Relaxed structures from a DFT study of In on P's site at the P core of the perfect 60° dislocation in InP (F-43m)

They can include metastable forms and reference structures, such as a clean host or a free molecule. Learned potentials proposed many of the starting structures, and made any amorphous part.

The defect in the perfect supercell (In289P287, charge -2), relaxed in r2SCAN:
576
Lattice="21.7031 -20.4618 0 21.7031 20.4618 0 0 0 16.707" pbc="T T T"
P 21.71 -17.9 0.001
In 24.117 -17.05 0.002
P 16.879 -14.489 0.002
P 24.116 -14.492 0.001
In 19.29 -13.641 0
In 26.526 -13.639 0.001
P 12.055 -11.081 0
P 19.29 -11.082 0.001
P 26.523 -11.084 0.002
In 14.467 -10.233 0
In 21.703 -10.232 0
P 14.467 -7.674 0
P 21.701 -7.675 0
P 28.939 -7.672 0.002
In 9.644 -6.819 -0.001
In 16.879 -6.824 0
In 24.115 -6.821 0
P 9.649 -4.262 -0.001
P 16.877 -4.266 -0.001
P 24.105 -4.264 -0.001
P 38.665 -4.253 0.024
In 4.829 -3.408 0
In 12.058 -3.41 -0.001
In 19.289 -3.415 -0.001
P 4.827 -0.85 0
P 12.059 -0.854 0
P 19.293 -0.858 -0.001
P 26.528 -0.854 0
In 0.003 0.001 0.003
In 7.236 0 0.001
In 14.47 -0.002 0
In 21.705 -0.002 -0.002
P 7.236 2.556 0
P 14.471 2.553 0
P 21.704 2.556 -0.001
P 28.938 2.557 0
P 36.17 2.557 0.001
In 9.647 3.408 0.002
In 16.884 3.403 -0.001
P 9.646 5.96 0.001
P 16.884 5.954 0.001
P 24.114 5.968 -0.002
P 31.344 5.978 -0.002
In 12.059 6.817 0.003
In 19.29 6.824 0
In 33.759 6.82 -0.001
P 26.524 9.381 -0.002
In 14.492 10.19 0.033
In 21.696 10.236 -0.001
In 28.933 10.237 -0.001
P 14.486 12.709 0.024
P 28.936 12.794 -0.001
In 24.109 13.644 0
P 24.127 16.201 0.001
In 19.338 17.045 0.033
P 31.281 -4.25 0.054
In 33.714 -3.38 0.06
P 33.726 -0.795 0.052
In 20.491 -17.058 2.087
P 20.495 -14.497 2.089
P 27.736 -14.49 2.089
In 15.672 -13.642 2.089
In 22.905 -13.644 2.089
P 15.672 -11.082 2.089
P 22.905 -11.087 2.09
P 30.148 -11.079 2.086
In 10.849 -10.23 2.087
In 18.084 -10.233 2.089
In 25.317 -10.231 2.089
P 10.851 -7.671 2.087
P 18.083 -7.675 2.088
P 25.314 -7.676 2.09
P 32.56 -7.665 2.082
In 13.262 -6.822 2.088
In 20.496 -6.825 2.088
In 27.73 -6.82 2.085
In 34.98 -6.805 2.066
P 6.036 -4.258 2.088
P 13.263 -4.264 2.087
P 20.491 -4.268 2.087
P 27.676 -4.264 2.11
P 34.952 -4.253 2.147
In 8.444 -3.408 2.088
In 15.673 -3.413 2.086
In 22.903 -3.412 2.086
In 30.086 -3.413 2.109
In 37.367 -3.428 2.066
P 8.444 -0.852 2.089
P 15.675 -0.856 2.088
P 22.907 -0.854 2.087
P 37.371 -0.86 2.081
P 1.217 -0.85 2.091
P 30.133 -0.846 2.101
In 3.622 0.004 2.09
In 10.854 0 2.089
In 18.088 -0.006 2.086
In 25.323 -0.003 2.085
In 39.779 -0.014 2.079
In 32.538 0.053 2.108
P 18.089 2.549 2.088
P 3.623 2.562 2.09
P 10.854 2.554 2.09
P 25.32 2.557 2.086
P 32.536 2.61 2.109
P 39.786 2.552 2.086
In 6.033 3.416 2.089
In 13.266 3.407 2.09
In 20.498 3.41 2.086
In 27.734 3.41 2.085
In 34.964 3.41 2.084
P 13.267 5.958 2.092
P 20.498 5.966 2.087
P 27.73 5.971 2.086
P 34.964 5.974 2.09
In 8.445 6.829 2.087
In 15.688 6.791 2.103
In 22.908 6.823 2.086
In 30.14 6.828 2.085
P 15.696 9.331 2.116
P 22.908 9.38 2.086
P 30.14 9.387 2.086
In 10.862 10.245 2.079
In 18.088 10.234 2.093
In 25.317 10.234 2.086
P 18.089 12.786 2.085
P 25.321 12.791 2.087
In 20.495 13.64 2.093
In 27.729 13.647 2.087
P 20.549 16.196 2.116
In 22.941 17.053 2.103
P 21.703 -17.906 4.176
In 24.112 -17.052 4.177
P 16.876 -14.5 4.176
P 24.116 -14.493 4.177
In 19.286 -13.648 4.177
In 26.528 -13.637 4.176
P 12.054 -11.079 4.177
P 19.288 -11.089 4.177
P 26.529 -11.081 4.176
In 14.466 -10.232 4.177
In 21.7 -10.236 4.178
In 28.944 -10.222 4.174
P 14.466 -7.674 4.177
P 21.697 -7.678 4.178
P 28.94 -7.666 4.176
In 9.646 -6.818 4.175
In 16.877 -6.825 4.176
In 24.11 -6.823 4.178
In 31.36 -6.808 4.169
P 9.652 -4.261 4.175
P 16.874 -4.267 4.175
P 24.083 -4.266 4.184
P 31.336 -4.252 4.181
P 38.588 -4.262 4.171
In 4.839 -3.406 4.182
In 12.061 -3.41 4.176
In 19.285 -3.417 4.172
In 26.492 -3.409 4.191
In 33.764 -3.413 4.201
P 12.061 -0.854 4.177
P 19.292 -0.861 4.173
P 40.993 -0.856 4.174
P 4.831 -0.848 4.178
P 26.513 -0.849 4.181
P 33.745 -0.845 4.18
In 7.239 0.005 4.178
In 14.472 -0.003 4.177
In 21.702 -0.002 4.174
In 28.93 0.005 4.179
In 36.163 -0.015 4.168
P 7.24 2.562 4.178
P 14.473 2.552 4.178
P 21.703 2.555 4.174
P 28.928 2.568 4.181
P 36.165 2.552 4.176
In 9.651 3.417 4.177
In 16.889 3.394 4.182
In 24.114 3.411 4.172
In 31.334 3.441 4.19
In 38.576 3.399 4.174
P 16.894 5.944 4.189
P 9.651 5.972 4.176
P 24.114 5.969 4.173
P 31.337 5.997 4.184
In 12.064 6.829 4.176
In 19.297 6.819 4.178
In 26.524 6.824 4.173
In 33.757 6.822 4.177
P 12.062 9.383 4.175
P 19.299 9.373 4.179
P 26.525 9.382 4.173
In 14.479 10.234 4.176
In 21.706 10.23 4.179
In 28.933 10.241 4.172
P 14.471 12.785 4.171
P 21.711 12.785 4.179
P 28.938 12.797 4.174
In 16.88 13.642 4.173
In 24.117 13.641 4.178
P 24.141 16.198 4.189
In 19.292 17.043 4.176
In 21.698 20.456 4.176
In 20.491 -17.059 6.265
P 20.496 -14.498 6.265
P 27.736 -14.49 6.265
In 15.67 -13.649 6.265
In 22.907 -13.644 6.265
P 15.67 -11.088 6.265
P 22.909 -11.085 6.265
P 30.148 -11.077 6.265
In 10.849 -10.227 6.265
In 18.081 -10.237 6.265
In 25.323 -10.229 6.265
P 10.85 -7.669 6.265
P 18.08 -7.679 6.265
P 25.319 -7.672 6.265
P 32.557 -7.665 6.265
In 13.262 -6.821 6.265
In 20.492 -6.827 6.265
In 27.735 -6.816 6.265
In 34.98 -6.822 6.265
P 6.049 -4.26 6.265
P 13.263 -4.264 6.265
P 20.475 -4.27 6.265
P 27.714 -4.258 6.266
P 34.972 -4.267 6.266
In 8.454 -3.406 6.265
In 15.674 -3.414 6.265
In 22.88 -3.411 6.265
In 30.135 -3.41 6.266
In 37.383 -3.422 6.264
P 1.208 -0.852 6.265
P 15.677 -0.859 6.265
P 22.898 -0.853 6.265
P 37.37 -0.858 6.265
P 8.448 -0.849 6.265
P 30.133 -0.847 6.265
In 3.617 0.002 6.265
In 10.857 0.005 6.265
In 18.091 -0.014 6.265
In 25.311 0.005 6.265
In 32.551 0.006 6.265
In 39.78 -0.012 6.265
P 18.096 2.538 6.265
P 3.619 2.56 6.265
P 10.857 2.56 6.265
P 25.311 2.563 6.265
P 32.542 2.571 6.265
P 39.785 2.552 6.265
In 6.03 3.415 6.265
In 13.269 3.414 6.265
In 20.503 3.406 6.265
In 27.723 3.418 6.265
In 34.961 3.403 6.265
P 13.268 5.968 6.265
P 20.504 5.962 6.265
P 27.725 5.978 6.265
P 34.961 5.967 6.265
In 8.445 6.83 6.265
In 15.682 6.819 6.265
In 22.913 6.818 6.265
In 30.13 6.848 6.265
P 15.681 9.371 6.265
P 22.916 9.374 6.265
P 30.135 9.402 6.265
In 10.861 10.243 6.265
In 18.089 10.233 6.265
In 25.323 10.231 6.265
P 18.089 12.788 6.265
P 25.328 12.788 6.265
In 20.497 13.64 6.265
In 27.734 13.645 6.265
P 20.507 16.198 6.265
In 22.913 17.05 6.265
P 24.084 -4.266 8.346
In 4.839 -3.406 8.348
In 26.492 -3.409 8.34
In 33.764 -3.413 8.33
P 26.513 -0.849 8.349
P 33.745 -0.845 8.35
P 28.928 2.568 8.349
In 16.889 3.394 8.348
In 31.334 3.441 8.339
P 16.894 5.944 8.341
P 31.337 5.997 8.346
P 24.142 16.198 8.341
P 21.703 -17.906 8.354
In 24.112 -17.052 8.353
P 16.876 -14.5 8.353
P 24.116 -14.493 8.353
In 19.286 -13.648 8.353
In 26.528 -13.637 8.354
P 12.054 -11.079 8.352
P 19.288 -11.088 8.352
P 26.529 -11.081 8.354
In 14.466 -10.232 8.353
In 21.699 -10.236 8.352
In 28.944 -10.222 8.356
P 14.466 -7.674 8.353
P 21.697 -7.678 8.352
P 28.94 -7.666 8.355
In 9.646 -6.818 8.354
In 16.877 -6.824 8.354
In 24.11 -6.823 8.353
In 31.36 -6.809 8.362
P 9.652 -4.261 8.355
P 16.874 -4.267 8.355
P 31.336 -4.252 8.35
P 38.588 -4.262 8.358
In 12.061 -3.41 8.354
In 19.285 -3.417 8.358
P 12.061 -0.854 8.353
P 19.292 -0.861 8.357
P 40.993 -0.856 8.355
P 4.831 -0.848 8.351
In 7.239 0.005 8.352
In 14.472 -0.003 8.353
In 21.702 -0.002 8.356
In 28.93 0.005 8.352
In 36.163 -0.015 8.361
P 7.24 2.562 8.352
P 14.473 2.552 8.352
P 21.703 2.555 8.356
P 36.165 2.552 8.354
In 9.651 3.417 8.353
In 24.114 3.411 8.358
In 38.576 3.399 8.356
P 9.651 5.972 8.354
P 24.114 5.969 8.357
In 12.064 6.829 8.354
In 19.297 6.819 8.351
In 26.524 6.824 8.357
In 33.757 6.823 8.352
P 12.062 9.383 8.356
P 19.299 9.373 8.35
P 26.525 9.382 8.357
In 14.479 10.234 8.354
In 21.706 10.23 8.351
In 28.933 10.241 8.358
P 14.471 12.785 8.358
P 21.711 12.785 8.351
P 28.938 12.797 8.356
In 16.88 13.642 8.356
In 24.117 13.641 8.351
In 19.293 17.043 8.354
In 21.698 20.456 8.354
In 20.491 -17.058 10.443
P 20.495 -14.497 10.441
P 27.736 -14.49 10.441
In 15.672 -13.641 10.441
In 22.906 -13.644 10.441
P 15.672 -11.081 10.44
P 22.905 -11.087 10.44
P 30.149 -11.079 10.444
In 10.849 -10.23 10.442
In 18.084 -10.233 10.441
In 25.317 -10.231 10.441
P 10.851 -7.671 10.442
P 18.084 -7.675 10.441
P 25.314 -7.676 10.44
P 32.56 -7.665 10.449
In 13.262 -6.822 10.442
In 20.496 -6.825 10.442
In 27.73 -6.82 10.445
P 6.036 -4.258 10.442
P 13.263 -4.264 10.443
P 20.491 -4.268 10.443
P 27.677 -4.264 10.421
P 34.952 -4.253 10.384
In 8.444 -3.408 10.442
In 15.673 -3.413 10.444
In 22.903 -3.412 10.444
In 30.088 -3.413 10.423
P 8.444 -0.852 10.441
P 15.675 -0.856 10.442
P 22.907 -0.854 10.443
P 37.371 -0.86 10.449
P 1.217 -0.85 10.438
P 30.133 -0.846 10.43
In 3.622 0.004 10.44
In 10.854 0 10.441
In 18.088 -0.006 10.444
In 25.323 -0.003 10.445
In 32.538 0.054 10.421
P 18.089 2.549 10.442
P 3.623 2.562 10.44
P 10.854 2.554 10.44
P 25.32 2.557 10.444
P 32.536 2.611 10.42
P 39.786 2.552 10.444
In 6.033 3.416 10.441
In 13.266 3.407 10.44
In 20.498 3.41 10.444
In 27.734 3.41 10.445
In 34.964 3.411 10.445
P 13.267 5.958 10.439
P 20.498 5.966 10.444
P 27.73 5.971 10.444
P 34.964 5.974 10.44
In 8.445 6.829 10.443
In 15.688 6.791 10.427
In 22.908 6.823 10.444
In 30.14 6.828 10.444
P 15.696 9.331 10.414
P 22.908 9.38 10.444
P 30.14 9.387 10.444
In 18.088 10.233 10.437
In 25.317 10.234 10.444
P 18.09 12.786 10.444
P 25.321 12.791 10.443
In 20.495 13.64 10.437
In 27.729 13.647 10.443
P 20.549 16.196 10.414
In 22.941 17.053 10.427
In 34.98 -6.805 10.463
In 37.368 -3.428 10.463
In 39.779 -0.014 10.45
In 10.862 10.245 10.451
P 21.71 -17.899 12.529
In 24.117 -17.049 12.528
P 16.879 -14.489 12.528
P 24.116 -14.492 12.529
In 19.29 -13.641 12.529
In 26.526 -13.639 12.529
P 12.055 -11.081 12.53
P 19.291 -11.082 12.529
P 26.523 -11.084 12.528
In 14.467 -10.233 12.53
In 21.703 -10.232 12.53
In 28.937 -10.225 12.532
P 14.467 -7.674 12.53
P 21.701 -7.675 12.53
P 28.939 -7.672 12.528
In 9.644 -6.819 12.53
In 16.879 -6.824 12.53
In 24.115 -6.821 12.531
In 31.364 -6.802 12.549
P 9.649 -4.262 12.53
P 16.877 -4.266 12.531
P 24.105 -4.264 12.531
P 38.667 -4.253 12.504
P 31.284 -4.25 12.479
In 4.829 -3.408 12.53
In 12.058 -3.41 12.531
In 19.289 -3.415 12.531
In 26.522 -3.415 12.534
In 33.716 -3.376 12.47
P 4.827 -0.85 12.53
P 12.059 -0.854 12.53
P 19.293 -0.858 12.531
P 26.528 -0.854 12.53
P 33.726 -0.792 12.477
P 41.01 -0.849 12.531
In 0.003 0.001 12.527
In 7.236 0 12.529
In 14.47 -0.002 12.53
In 21.705 -0.002 12.532
In 28.95 -0.008 12.533
In 36.16 -0.018 12.549
P 7.236 2.556 12.529
P 14.471 2.553 12.53
P 21.704 2.556 12.531
P 28.938 2.557 12.53
P 36.171 2.558 12.528
In 9.647 3.408 12.528
In 16.884 3.403 12.531
In 24.117 3.41 12.532
In 31.351 3.416 12.534
In 38.577 3.41 12.532
P 9.646 5.96 12.53
P 16.884 5.954 12.529
P 24.114 5.968 12.531
P 31.344 5.979 12.531
In 12.059 6.817 12.527
In 19.29 6.824 12.53
In 26.525 6.822 12.532
In 33.759 6.82 12.531
P 12.061 9.363 12.533
P 19.289 9.378 12.532
P 26.524 9.381 12.531
In 14.492 10.189 12.498
In 21.696 10.236 12.531
In 28.933 10.237 12.531
P 14.488 12.707 12.504
P 21.701 12.792 12.531
P 28.936 12.794 12.531
In 24.109 13.644 12.53
In 16.859 13.656 12.531
P 24.127 16.201 12.529
In 19.34 17.046 12.497
In 20.516 -17.027 14.618
P 20.508 -14.472 14.618
P 27.717 -14.511 14.618
In 15.672 -13.644 14.618
In 22.918 -13.63 14.618
P 15.673 -11.083 14.618
P 22.913 -11.075 14.618
P 30.11 -11.124 14.619
In 10.85 -10.23 14.618
In 18.084 -10.234 14.618
In 25.326 -10.224 14.618
P 32.523 -7.751 14.619
P 10.85 -7.671 14.618
P 18.084 -7.675 14.618
P 25.321 -7.669 14.619
In 34.968 -6.912 14.617
In 13.262 -6.822 14.618
In 20.497 -6.824 14.618
In 27.74 -6.816 14.618
P 6.035 -4.26 14.618
P 13.263 -4.264 14.618
P 20.492 -4.267 14.619
P 27.729 -4.259 14.619
In 34.968 -4.267 14.619
In 8.443 -3.409 14.618
In 15.674 -3.413 14.618
In 22.904 -3.413 14.619
In 30.165 -3.424 14.619
In 37.462 -3.384 14.616
P 1.21 -0.853 14.618
P 8.443 -0.852 14.618
P 15.675 -0.856 14.618
P 22.91 -0.854 14.619
P 30.151 -0.857 14.619
P 37.44 -0.798 14.618
In 3.615 -0.003 14.618
In 10.853 0 14.618
In 18.088 -0.006 14.618
In 25.327 -0.004 14.619
In 32.576 -0.014 14.619
In 39.814 0.047 14.618
P 18.089 2.549 14.618
P 3.614 2.553 14.618
P 10.853 2.555 14.619
P 25.321 2.557 14.619
P 32.55 2.562 14.618
P 39.816 2.604 14.618
In 6.022 3.4 14.618
In 13.265 3.41 14.619
In 20.499 3.411 14.619
In 27.737 3.407 14.619
In 34.965 3.404 14.618
P 13.265 5.961 14.619
P 20.496 5.967 14.619
P 27.731 5.969 14.619
P 34.964 5.969 14.618
In 8.425 6.796 14.619
In 15.679 6.814 14.618
In 22.907 6.823 14.618
In 30.141 6.828 14.618
P 15.674 9.359 14.619
P 22.906 9.38 14.618
P 30.14 9.387 14.618
In 10.816 10.192 14.619
In 18.074 10.241 14.618
In 25.315 10.234 14.618
P 18.079 12.793 14.618
P 25.319 12.792 14.618
In 20.483 13.649 14.618
In 27.728 13.645 14.618
P 20.514 16.205 14.619
In 22.915 17.049 14.618
In 28.937 -10.225 16.705
In 31.363 -6.802 16.689
In 26.522 -3.415 16.703
P 41.01 -0.85 16.705
In 28.95 -0.008 16.705
In 36.159 -0.02 16.688
In 24.117 3.41 16.705
In 31.351 3.416 16.703
In 38.577 3.409 16.705
In 26.525 6.822 16.705
P 12.061 9.363 16.705
P 19.289 9.378 16.705
P 21.701 12.792 16.705
In 16.859 13.657 16.705
